Relaxed surfaces of Ti4Zn2N (Fd-3m)

Miller indices refer to the conventional cell with roughly a = 11.6 Å. A slab's termination, or an adsorbate's site, needn't be the most stable one. Unless it was free, the lattice is the bulk crystal's, which may come from another functional.

A (111) slab with Cl added as an adsorbate (ClN8Ti32Zn16), relaxed in r2SCAN with the first 28 atoms held:
57
Lattice="8.1691 0 0 -4.0846 7.0747 0 0 0 26.4943" pbc="T T F"
Zn -0.704 1.952 5.766
Zn 4.789 1.952 5.766
Zn 2.042 6.709 5.766
Zn -2.042 5.896 6.026
Ti 2.042 1.857 6.405
Ti 0.587 4.378 6.405
Ti 3.498 4.378 6.405
Ti -2.042 3.602 7.33
Ti -4.029 7.042 7.33
Ti -0.056 7.042 7.33
N 2.042 3.537 7.602
Zn 6.127 1.179 8.397
Zn 2.042 0.449 8.911
Ti 0.558 2.68 8.85
Ti 3.527 2.68 8.85
Zn -0.632 5.081 8.911
Zn 4.717 5.081 8.911
Ti 2.042 5.251 8.85
Ti 4.652 0.328 10.483
Ti 7.602 0.328 10.483
Ti 6.127 2.882 10.483
N 0 2.358 10.854
N 4.085 2.358 10.854
Ti -2.042 5.896 10.854
N 2.042 5.896 10.854
Ti 2.042 1.834 11.224
Ti 0.567 4.389 11.224
Ti 3.517 4.389 11.224
Zn -2.045 4.249 12.781
Zn -3.47 6.717 12.781
Zn -0.616 6.719 12.779
Ti -0.564 2.032 12.885
Ti 4.646 2.032 12.884
Ti 2.041 6.545 12.884
Zn 2.044 3.538 13.265
Ti 2.04 1.195 14.207
N 6.124 1.177 14.176
Ti 0.013 4.707 14.207
Ti 4.072 4.709 14.215
Zn -2.045 5.894 15.156
Ti 4.642 0.322 15.444
Ti 7.608 0.324 15.452
Ti 6.127 2.89 15.452
Zn 3.376 2.766 15.746
Zn 2.041 5.079 15.746
Zn 0.686 2.754 15.751
Ti 2.044 0.545 17.135
Ti -0.548 5.035 17.135
Ti 4.618 5.024 17.16
N -0.001 0.011 17.534
N 4.095 0.006 17.549
N -2.033 3.531 17.534
Ti -0.607 2.008 17.848
Ti 4.716 1.999 17.763
Ti 2.047 6.622 17.763
Ti 2.008 3.518 17.974
Cl 0.749 2.791 19.818

A (111) slab with Cl added as an adsorbate (ClN8Ti32Zn16), relaxed in r2SCAN with the first 28 atoms held:
57
Lattice="8.1691 0 0 -4.0846 7.0747 0 0 0 26.4943" pbc="T T F"
Zn -0.704 1.952 5.766
Zn 4.789 1.952 5.766
Zn 2.042 6.709 5.766
Zn -2.042 5.896 6.026
Ti 2.042 1.857 6.405
Ti 0.587 4.378 6.405
Ti 3.498 4.378 6.405
Ti -2.042 3.602 7.33
Ti -4.029 7.042 7.33
Ti -0.056 7.042 7.33
N 2.042 3.537 7.602
Zn 6.127 1.179 8.397
Zn 2.042 0.449 8.911
Ti 0.558 2.68 8.85
Ti 3.527 2.68 8.85
Zn -0.632 5.081 8.911
Zn 4.717 5.081 8.911
Ti 2.042 5.251 8.85
Ti 4.652 0.328 10.483
Ti 7.602 0.328 10.483
Ti 6.127 2.882 10.483
N 0 2.358 10.854
N 4.085 2.358 10.854
Ti -2.042 5.896 10.854
N 2.042 5.896 10.854
Ti 2.042 1.834 11.224
Ti 0.567 4.389 11.224
Ti 3.517 4.389 11.224
Zn -2.042 4.248 12.78
Zn -3.469 6.719 12.78
Zn -0.616 6.719 12.78
Ti -0.563 2.033 12.884
Ti 4.647 2.033 12.884
Ti 2.042 6.545 12.884
Zn 2.042 3.537 13.262
Ti 2.042 1.197 14.205
N 6.127 1.179 14.175
Ti 0.016 4.707 14.205
Ti 4.069 4.707 14.205
Zn -2.042 5.896 15.145
Ti 4.643 0.323 15.444
Ti 7.61 0.323 15.444
Ti 6.127 2.892 15.444
Zn 0.706 2.766 15.744
Zn 3.378 2.766 15.744
Zn 2.042 5.08 15.744
Ti 2.042 0.546 17.137
Ti -0.548 5.033 17.137
Ti 4.633 5.033 17.137
N 0 0 17.541
N 4.084 0 17.541
N -2.042 3.537 17.541
Ti -0.625 1.997 17.77
Ti 4.71 1.997 17.77
Ti 2.042 6.618 17.77
Ti 2.042 3.537 18.002
Cl 2.042 3.537 20.227
